Relaxed crystal structures

Ba16PrAg8Sc7O32 (I4/mmm), relaxed in r2SCAN:
{"group": "I4/mmm", "cell": {"a": 11.797, "c": 16.924}, "sites": [["Ag", "4d", 0, 0.5, 0.25], ["Ag", "4e", 0, 0, 0.2559], ["Ag", "8f", 0.25, 0.25, 0.25], ["Ba", "16n", 0, 0.2476, 0.3903], ["Ba", "16n", 0, 0.2574, 0.1101], ["Pr", "2a", 0, 0, 0], ["Sc", "2b", 0, 0, 0.5], ["Sc", "4c", 0, 0.5, 0], ["Sc", "8h", 0.2541, 0.2541, 0], ["O", "4e", 0, 0, 0.1391], ["O", "4e", 0, 0, 0.3738], ["O", "8g", 0, 0.5, 0.1305], ["O", "8h", 0.1354, 0.1354, 0], ["O", "8h", 0.3766, 0.3766, 0], ["O", "16l", 0.1252, 0.3767, 0], ["O", "16m", 0.2455, 0.2455, 0.3693]]}

Ba16Ag8Sc7GaO32 (I4/mmm), relaxed in r2SCAN:
{"group": "I4/mmm", "cell": {"a": 11.589, "c": 16.842}, "sites": [["Ag", "4d", 0, 0.5, 0.25], ["Ag", "4e", 0, 0, 0.2487], ["Ag", "8f", 0.25, 0.25, 0.25], ["Ba", "16n", 0, 0.2466, 0.3892], ["Ba", "16n", 0, 0.2509, 0.1104], ["Sc", "2a", 0, 0, 0], ["Sc", "4c", 0, 0.5, 0], ["Sc", "8h", 0.2516, 0.2516, 0], ["Ga", "2b", 0, 0, 0.5], ["O", "4e", 0, 0, 0.1291], ["O", "4e", 0, 0, 0.3682], ["O", "8g", 0, 0.5, 0.1303], ["O", "8h", 0.1262, 0.1262, 0], ["O", "8h", 0.3805, 0.3805, 0], ["O", "16l", 0.1259, 0.3752, 0], ["O", "16m", 0.2481, 0.2481, 0.3698]]}

NaBa16Ag7Sc8O32 (I4/mmm), relaxed in r2SCAN:
{"group": "I4/mmm", "cell": {"a": 11.653, "c": 16.925}, "sites": [["Na", "2a", 0, 0, 0], ["Ag", "2b", 0, 0, 0.5], ["Ag", "4c", 0, 0.5, 0], ["Ag", "8h", 0.2474, 0.2474, 0], ["Ba", "16n", 0, 0.2487, 0.3607], ["Ba", "16n", 0, 0.2506, 0.1418], ["Sc", "4d", 0, 0.5, 0.25], ["Sc", "4e", 0, 0, 0.2475], ["Sc", "8f", 0.25, 0.25, 0.25], ["O", "4e", 0, 0, 0.1245], ["O", "4e", 0, 0, 0.3816], ["O", "8g", 0, 0.5, 0.1196], ["O", "16k", 0.125, 0.625, 0.25], ["O", "16m", 0.1256, 0.1256, 0.2525], ["O", "16m", 0.2477, 0.2477, 0.1192]]}

LiBa16Ag7Sc8O32 (I4/mmm), relaxed in r2SCAN:
{"group": "I4/mmm", "cell": {"a": 11.658, "c": 16.755}, "sites": [["Li", "2a", 0, 0, 0], ["Ag", "2b", 0, 0, 0.5], ["Ag", "4c", 0, 0.5, 0], ["Ag", "8h", 0.2526, 0.2526, 0], ["Ba", "16n", 0, 0.2459, 0.3593], ["Ba", "16n", 0, 0.2531, 0.1383], ["Sc", "4d", 0, 0.5, 0.25], ["Sc", "4e", 0, 0, 0.2392], ["Sc", "8f", 0.25, 0.25, 0.25], ["O", "4e", 0, 0, 0.1097], ["O", "4e", 0, 0, 0.3794], ["O", "8g", 0, 0.5, 0.1199], ["O", "16k", 0.1251, 0.6251, 0.25], ["O", "16m", 0.1248, 0.1248, 0.2464], ["O", "16m", 0.2473, 0.2473, 0.3802]]}

Ba16Ag8Sc7AlO32 (I4/mmm), relaxed in r2SCAN:
{"group": "I4/mmm", "cell": {"a": 11.568, "c": 16.801}, "sites": [["Ag", "4d", 0, 0.5, 0.25], ["Ag", "4e", 0, 0, 0.2511], ["Ag", "8f", 0.25, 0.25, 0.25], ["Ba", "16n", 0, 0.2459, 0.3892], ["Ba", "16n", 0, 0.2511, 0.1105], ["Sc", "2a", 0, 0, 0], ["Sc", "4c", 0, 0.5, 0], ["Sc", "8h", 0.2528, 0.2528, 0], ["Al", "2b", 0, 0, 0.5], ["O", "4e", 0, 0, 0.1308], ["O", "4e", 0, 0, 0.3717], ["O", "8g", 0, 0.5, 0.1302], ["O", "8h", 0.1264, 0.1264, 0], ["O", "8h", 0.3835, 0.3835, 0], ["O", "16l", 0.1262, 0.3753, 0], ["O", "16m", 0.2474, 0.2474, 0.37]]}

Ba16YAg8Sc7O32 (I4/mmm), relaxed in r2SCAN:
{"group": "I4/mmm", "cell": {"a": 11.729, "c": 16.868}, "sites": [["Ag", "4d", 0, 0.5, 0.25], ["Ag", "4e", 0, 0, 0.2529], ["Ag", "8f", 0.25, 0.25, 0.25], ["Ba", "16n", 0, 0.2487, 0.39], ["Ba", "16n", 0, 0.2541, 0.1103], ["Y", "2a", 0, 0, 0], ["Sc", "2b", 0, 0, 0.5], ["Sc", "4c", 0, 0.5, 0], ["Sc", "8h", 0.252, 0.252, 0], ["O", "4e", 0, 0, 0.1347], ["O", "4e", 0, 0, 0.3718], ["O", "8g", 0, 0.5, 0.1303], ["O", "8h", 0.1306, 0.1306, 0], ["O", "8h", 0.3758, 0.3758, 0], ["O", "16l", 0.1251, 0.3759, 0], ["O", "16m", 0.2477, 0.2477, 0.3695]]}

Ba16LaAg8Sc7O32 (I4/mmm), relaxed in r2SCAN:
{"group": "I4/mmm", "cell": {"a": 11.799, "c": 16.944}, "sites": [["Ag", "4d", 0, 0.5, 0.25], ["Ag", "4e", 0, 0, 0.2567], ["Ag", "8f", 0.25, 0.25, 0.25], ["Ba", "16n", 0, 0.2475, 0.3904], ["Ba", "16n", 0, 0.2576, 0.1102], ["La", "2a", 0, 0, 0], ["Sc", "2b", 0, 0, 0.5], ["Sc", "4c", 0, 0.5, 0], ["Sc", "8h", 0.2543, 0.2543, 0], ["O", "4e", 0, 0, 0.1404], ["O", "4e", 0, 0, 0.3744], ["O", "8g", 0, 0.5, 0.1305], ["O", "8h", 0.1356, 0.1356, 0], ["O", "8h", 0.3765, 0.3765, 0], ["O", "16l", 0.1252, 0.3767, 0], ["O", "16m", 0.2454, 0.2454, 0.3693]]}
